Relaxed crystal structures

Cs2MnV2O6Cl2 (Cmm2), relaxed in r2SCAN+U:
{"group": "Cmm2", "cell": {"a": 5.584, "b": 17.837, "c": 5.515}, "sites": [["Cs", "4e", 0, 0.3717, 0], ["Mn", "2a", 0, 0, 0.4771], ["V", "4e", 0, 0.1988, 0.4931], ["O", "4c", 0.25, 0.25, 0.3772], ["O", "4e", 0, 0.1105, 0.3916], ["O", "4e", 0, 0.2007, 0.7861], ["Cl", "2a", 0, 0, 0.9205], ["Cl", "2b", 0, 0.5, 0.477]]}

Mn(ClO4)2 (R-3), relaxed in r2SCAN+U:
{"group": "R-3", "cell": {"a": 4.99, "c": 21.642}, "sites": [["Mn", "3a", 0, 0, 0], ["Cl", "6c", 0, 0, 0.2508], ["O", "6c", 0, 0, 0.1858], ["O", "18f", 0.3836, 0.0697, 0.0585]]}

MnAl2O(BO3)2 (R-3), relaxed in r2SCAN+U:
{"group": "R-3", "cell": {"a": 4.732, "c": 22.615}, "sites": [["Mn", "3a", 0, 0, 0], ["Al", "6c", 0, 0, 0.4259], ["B", "6c", 0, 0, 0.2721], ["O", "3b", 0, 0, 0.5], ["O", "18f", 0.3866, 0.0341, 0.06]]}

MnB4O7 (R-3), relaxed in r2SCAN+U:
{"group": "R-3", "cell": {"a": 4.422, "c": 20.156}, "sites": [["Mn", "3a", 0, 0, 0], ["B", "6c", 0, 0, 0.4319], ["B", "6c", 0, 0, 0.2594], ["O", "3b", 0, 0, 0.5], ["O", "18f", 0.3825, 0.0032, 0.07]]}

MnSi2B2O8 (P321), relaxed in r2SCAN+U:
{"group": "P321", "cell": {"a": 4.663, "c": 6.961}, "sites": [["Mn", "1a", 0, 0, 0], ["Si", "2d", "1/3", "2/3", 0.2924], ["B", "2d", "1/3", "2/3", 0.7212], ["O", "2d", "1/3", "2/3", 0.5181], ["O", "6g", 0.3893, 0.0171, 0.2034]]}
